Relaxed surfaces of ZnGa2GeN4 (Pmn21)

Miller indices refer to the conventional cell with roughly a = 6.4 Å, b = 5.5 Å, c = 5.2 Å. A slab's termination, or an adsorbate's site, needn't be the most stable one. Unless it was free, the lattice is the bulk crystal's, which may come from another functional.

A (110) slab (12 Ga, 6 Ge, 24 N and 6 Zn atoms), relaxed in r2SCAN+rVV10:
48
Lattice="5.1752 0 0 0 8.4018 0 0 0 25.682" pbc="T T F"
N 0.578 1.878 6.994
Zn 2.468 1.694 7.142
N 3.253 8.346 7.353
Ga 5.054 0.245 7.514
N 0.664 4.749 8.077
Ge 0.033 3.042 8.282
Ga 2.485 4.73 8.291
N 3.332 3.063 8.378
N 0.738 7.725 8.947
Ge 2.597 7.784 8.952
N 3.251 6.08 9.335
Ga 0.01 5.998 9.356
N 0.64 2.463 10
Ga 2.584 2.347 10.081
N 3.141 0.514 10.362
Zn 0.009 0.585 10.425
N 0.553 5.443 11.17
Zn 2.588 5.402 11.169
Ga 0.008 3.588 11.432
N 3.233 3.505 11.502
Ga 2.589 8.367 12.14
N 0.645 8.302 12.217
Ge 0.001 6.588 12.521
N 3.315 6.633 12.584
N 0.727 2.903 13.098
Ge 2.589 2.948 13.161
Ga 0.002 1.169 13.542
N 3.233 1.234 13.465
Ga 2.595 5.948 14.25
N 0.646 6.031 14.18
Zn 0 4.134 14.513
N 3.141 4.093 14.512
Zn 2.596 0.549 15.257
N 0.554 0.621 15.32
Ga 5.172 7.189 15.601
N 3.228 7.073 15.682
N 0.663 3.456 16.347
Ga 2.597 3.538 16.326
Ge 0.01 1.752 16.73
N 3.325 1.811 16.735
N 0.745 6.473 17.304
Ga 5.072 4.806 17.391
Ge 2.62 6.494 17.4
N 3.251 4.787 17.605
Ga 2.466 0.89 18.168
N 0.665 1.19 18.329
Zn 5.056 7.842 18.54
N 3.165 7.658 18.688

A (230) slab (28 Ga, 14 Ge, 56 N and 14 Zn atoms), relaxed in r2SCAN+rVV10:
112
Lattice="5.1752 0 0 0 22.043 0 0 0 26.5877" pbc="T T F"
N 3.262 0.407 6.966
N 0.589 2.37 7.007
Zn 2.477 2.151 7.123
Ga 5.054 0.671 7.175
N 0.762 21.499 8.37
Ge 2.633 21.499 8.387
Ge 0.036 3.273 8.485
N 3.245 19.798 8.508
N 3.338 3.279 8.584
N 0.668 4.988 8.62
N 3.257 8.653 8.6
N 0.577 10.618 8.597
Zn 2.468 10.406 8.707
Ga 2.49 4.927 8.825
Ga 5.058 8.914 8.814
Ga 5.036 19.909 8.761
N 3.139 0.388 10.013
N 0.742 7.744 10.049
Zn 2.589 18.768 10.023
Zn 0.004 0.472 10.107
Ga 2.592 2.233 10.109
N 0.645 2.375 10.06
Ga 0.014 5.967 10.115
N 3.255 6.054 10.111
Ge 2.602 7.798 10.064
Ge 0.033 11.523 10.079
N 3.331 11.529 10.178
N 0.657 13.246 10.182
N 3.228 16.911 10.169
N 0.58 18.853 10.188
Ga 2.479 13.181 10.389
Ga 5.023 17.111 10.379
N 0.735 16.002 11.61
Ge 2.596 16.068 11.636
N 3.237 3.111 11.73
Ga 0.011 3.208 11.683
N 3.145 8.648 11.663
Zn 0.015 8.705 11.743
Ga 2.585 10.5 11.713
N 0.642 10.637 11.659
Ga 0.001 14.213 11.685
N 3.242 14.314 11.673
N 0.656 21.478 11.731
Ga 2.609 21.546 11.651
Zn 2.592 5.035 11.779
N 0.558 5.079 11.79
N 3.32 19.759 11.799
Ge 5.169 19.755 11.768
N 3.236 0.5 13.215
N 0.732 2.213 13.185
N 3.132 16.887 13.238
Ga 0.006 0.429 13.284
Ge 2.595 2.244 13.25
Ge 0.007 5.949 13.337
Ga 2.593 7.763 13.303
N 3.24 11.376 13.33
Ga 0.021 11.464 13.293
N 0.544 13.349 13.35
Zn 2.578 13.302 13.313
Zn 5.166 16.934 13.275
Ga 2.609 18.771 13.294
N 0.652 18.859 13.257
N 3.32 5.979 13.403
N 0.649 7.692 13.372
N 3.145 3.113 14.798
Zn 0.005 3.158 14.809
N 0.733 10.477 14.789
Ge 2.582 10.481 14.819
Zn 2.603 21.531 14.845
Ga 2.599 4.985 14.905
N 0.649 5.082 14.858
Ga 0.021 8.69 14.936
N 3.243 8.757 14.857
N 0.654 15.922 14.915
Ga 2.589 16.023 14.903
N 3.229 19.598 14.929
Ga 5.173 19.735 14.875
N 0.558 21.587 14.924
Ge 0.009 14.167 14.952
N 3.322 14.234 14.978
Ga 2.436 13.125 16.208
Ga 5.066 17.055 16.199
N 3.167 11.382 16.399
N 0.64 13.325 16.418
N 3.245 16.99 16.406
N 0.744 18.707 16.41
Ge 0.014 0.395 16.523
N 3.329 0.449 16.539
N 0.667 2.139 16.477
Ga 2.602 2.225 16.472
N 3.233 5.818 16.528
Ga 0.005 5.96 16.478
Zn 2.591 7.721 16.481
Ge 2.62 18.713 16.508
N 0.551 7.805 16.574
Zn 0.001 11.468 16.565
Ga 5.077 3.266 17.762
Ga 2.448 10.327 17.826
Ga 2.471 21.322 17.774
Zn 5.055 19.829 17.88
N 3.256 3.205 17.968
N 0.75 4.913 18.003
N 3.165 19.618 17.99
N 0.669 21.583 17.987
Ge 2.623 4.92 18.103
N 0.658 10.438 18.08
Ge 0.045 8.737 18.2
N 3.35 8.737 18.218
Ga 2.466 7.522 19.413
Zn 5.065 6.042 19.465
N 3.177 5.823 19.581
N 0.674 7.785 19.621

A (010) slab (8 Ga, 4 Ge, 16 N and 4 Zn atoms), relaxed in r2SCAN+rVV10:
32
Lattice="5.1752 0 0 0 6.3802 0 0 0 23.0535" pbc="T T F"
N 3.239 1.528 6.991
N 3.239 4.852 6.991
Ga 5.028 1.58 7.261
Ga 5.028 4.8 7.261
N 0.761 0 7.734
Ge 2.631 0 7.75
Zn 2.593 3.19 7.779
N 0.586 3.19 7.963
N 3.136 0 9.614
Zn 5.166 0 9.744
N 3.326 3.19 9.813
Ge 5.172 3.19 9.782
Ga 2.606 1.585 10.578
N 0.658 1.683 10.619
N 0.658 4.697 10.619
Ga 2.606 4.795 10.578
N 3.245 1.507 12.435
N 3.245 4.874 12.435
Ga 0.018 1.605 12.475
Ga 0.018 4.775 12.475
N 0.739 0 13.24
Ge 2.585 0 13.271
Zn 2.579 3.19 13.309
N 0.548 3.19 13.439
N 3.174 0 15.09
Zn 0.005 0 15.274
Ge 0.044 3.19 15.303
N 3.348 3.19 15.319
Ga 2.441 1.61 15.793
Ga 2.441 4.77 15.793
N 0.652 1.662 16.062
N 0.652 4.718 16.062

A (120) slab (20 Ga, 10 Ge, 40 N and 10 Zn atoms), relaxed in r2SCAN+rVV10:
80
Lattice="5.1752 0 0 0 13.882 0 0 0 27.3276" pbc="T T F"
N 3.259 0.686 6.955
Ga 5.051 0.922 7.193
N 0.586 2.632 7.223
Zn 2.474 2.4 7.311
N 3.244 11.753 8.188
N 0.759 13.456 8.237
Ge 2.63 13.456 8.255
Ga 5.036 11.827 8.449
Ge 0.031 3.363 8.791
N 3.332 3.361 8.891
N 0.662 5.054 9.128
Ga 2.485 4.969 9.326
N 3.234 8.693 9.543
Zn 2.589 10.548 9.57
N 0.58 10.618 9.746
Ga 5.031 8.86 9.776
N 3.137 0.32 9.974
Zn 0.001 0.39 10.075
Ga 2.588 2.14 10.282
N 0.641 2.288 10.251
Ga 0.005 5.841 10.731
N 3.247 5.939 10.736
N 0.739 7.624 10.877
Ge 2.6 7.683 10.899
Ge 5.172 11.338 11.417
N 3.323 11.345 11.452
Ga 2.606 13.132 11.496
N 0.654 13.059 11.568
N 3.232 2.825 11.994
Ga 0.006 2.924 11.959
Zn 2.588 4.729 12.27
N 0.553 4.771 12.286
N 3.139 8.331 12.583
Zn 0 8.36 12.676
Ga 2.604 10.19 12.808
N 0.656 10.285 12.789
N 3.233 0.063 13.165
Ga 0.002 13.86 13.224
N 0.727 1.764 13.334
Ge 2.589 1.788 13.401
Ge 0.002 5.45 13.926
N 3.315 5.474 13.993
Ga 2.59 7.26 14.103
N 0.646 7.175 14.163
N 3.244 10.835 14.539
Ga 0.017 10.93 14.519
N 0.551 12.789 14.745
Zn 2.588 12.759 14.651
N 3.141 2.467 15.042
Zn 0 2.508 15.057
N 0.644 4.413 15.334
Ga 2.594 4.314 15.369
Ga 0.018 7.987 15.832
N 3.242 8.061 15.76
N 0.735 9.775 15.875
Ge 2.585 9.781 15.911
Ge 0.012 13.436 16.428
N 3.327 13.496 16.451
N 0.659 1.299 16.591
Ga 2.593 1.396 16.597
Ga 0 5.097 17.046
N 3.228 4.949 17.077
Zn 2.589 6.848 17.252
N 0.549 6.917 17.353
N 3.167 10.501 17.581
Ga 2.443 12.26 17.552
Zn 0.002 10.572 17.757
N 0.646 12.427 17.785
Ga 5.073 2.269 18.001
N 3.25 2.184 18.199
N 0.745 3.877 18.437
Ge 2.619 3.874 18.536
Ga 2.448 9.292 18.878
Ge 0.042 7.664 19.073
N 3.347 7.663 19.091
N 0.656 9.367 19.139
Zn 5.062 4.838 20.017
N 3.173 4.606 20.105
Ga 2.464 6.315 20.134
N 0.671 6.552 20.373

A (100) slab (8 Ga, 4 Ge, 16 N and 4 Zn atoms), relaxed in r2SCAN+rVV10 with the first 16 atoms held:
32
Lattice="5.1752 0 0 0 5.4665 0 0 0 25.1998" pbc="T T F"
N 0.637 1.823 10.16
Ga 2.581 1.814 10.259
N 3.225 3.643 10.349
Ga 5.169 3.653 10.25
N 3.134 0.834 11.85
Zn 5.172 0.898 11.85
N 0.718 4.458 11.85
Ge 2.579 4.527 11.85
Ga 2.581 1.814 13.441
N 3.225 3.643 13.35
Ga 5.169 3.653 13.449
N 0.637 1.823 13.539
Ge 5.167 0.939 15.04
N 3.306 1.009 15.04
N 0.547 4.632 15.04
Zn 2.584 4.568 15.04
N 3.224 3.71 6.893
N 0.663 1.85 7.161
Ga 5.001 3.535 7.245
Ga 2.499 2.069 7.258
Ge 0.002 0.944 8.627
N 3.312 1.008 8.642
N 0.561 4.643 8.64
Zn 2.59 4.595 8.575
N 0.647 1.822 16.547
Ga 2.582 1.825 16.679
Ga 0.013 3.637 16.674
N 3.252 3.625 16.761
Ge 2.452 4.734 17.984
Zn 5.065 0.754 18.088
N 3.165 0.871 18.241
N 0.73 4.479 18.222

A (110) slab (20 Ga, 10 Ge, 40 N and 10 Zn atoms), relaxed in r2SCAN+rVV10 with the first 32 atoms held:
80
Lattice="5.1752 0 0 0 8.4018 0 0 0 33.9844" pbc="T T F"
N 0.718 2.9 13.113
Ge 2.579 2.946 13.166
N 3.225 1.231 13.47
Ga 5.169 1.162 13.542
Ga 2.581 5.945 14.221
N 0.637 6.026 14.164
N 3.134 4.1 14.512
Zn 5.172 4.141 14.561
Zn 2.584 0.55 15.272
N 0.547 0.592 15.321
Ga 5.169 7.148 15.612
N 3.225 7.067 15.669
Ga 2.581 3.529 16.291
N 0.637 3.46 16.363
Ge 5.167 1.745 16.668
N 3.306 1.791 16.72
N 0.718 6.457 17.264
Ge 2.579 6.502 17.317
N 3.225 4.788 17.622
Ga 5.169 4.719 17.693
N 0.637 1.181 18.315
Ga 2.581 1.1 18.372
N 3.134 7.656 18.663
Zn 5.172 7.698 18.712
Zn 2.584 4.107 19.424
N 0.547 4.148 19.472
N 3.225 2.222 19.82
Ga 5.169 2.303 19.763
Ga 2.581 7.086 20.443
N 0.637 7.017 20.514
Ge 5.167 5.302 20.819
N 3.306 5.347 20.872
N 0.574 1.878 6.999
Zn 2.465 1.695 7.145
N 3.248 8.346 7.353
Ga 5.049 0.245 7.516
N 0.659 4.749 8.073
Ge 0.028 3.043 8.287
Ga 2.48 4.73 8.288
N 3.328 3.064 8.382
N 0.733 7.724 8.948
Ge 2.592 7.785 8.952
N 3.246 6.08 9.332
Ga 0.005 5.996 9.353
N 0.635 2.465 10.005
Ga 2.579 2.35 10.084
N 3.136 0.515 10.361
Zn 0.004 0.586 10.424
N 0.547 5.44 11.165
Zn 2.581 5.4 11.162
Ga 0.003 3.586 11.445
N 3.227 3.505 11.509
Ga 2.582 8.372 12.138
N 0.639 8.302 12.215
Ge 5.171 6.586 12.513
N 3.309 6.637 12.574
N 0.722 1.611 21.41
Ge 2.583 1.661 21.471
N 3.226 8.348 21.769
Ga 5.17 8.277 21.847
N 0.639 4.743 22.476
Ga 2.591 4.662 22.539
N 3.135 2.808 22.82
Zn 5.168 2.848 22.823
N 0.548 7.732 23.623
Zn 2.591 7.661 23.561
Ga 5.167 5.898 23.9
N 3.223 5.782 23.979
Ga 2.592 2.252 24.631
N 0.658 2.168 24.652
Ge 0.005 0.463 25.033
N 3.32 0.524 25.037
N 0.741 5.183 25.603
Ga 5.068 3.518 25.696
Ge 2.616 5.205 25.697
N 3.246 3.499 25.911
Ga 2.462 8.003 26.469
N 0.66 8.303 26.632
Zn 5.053 6.552 26.839
N 3.162 6.37 26.986
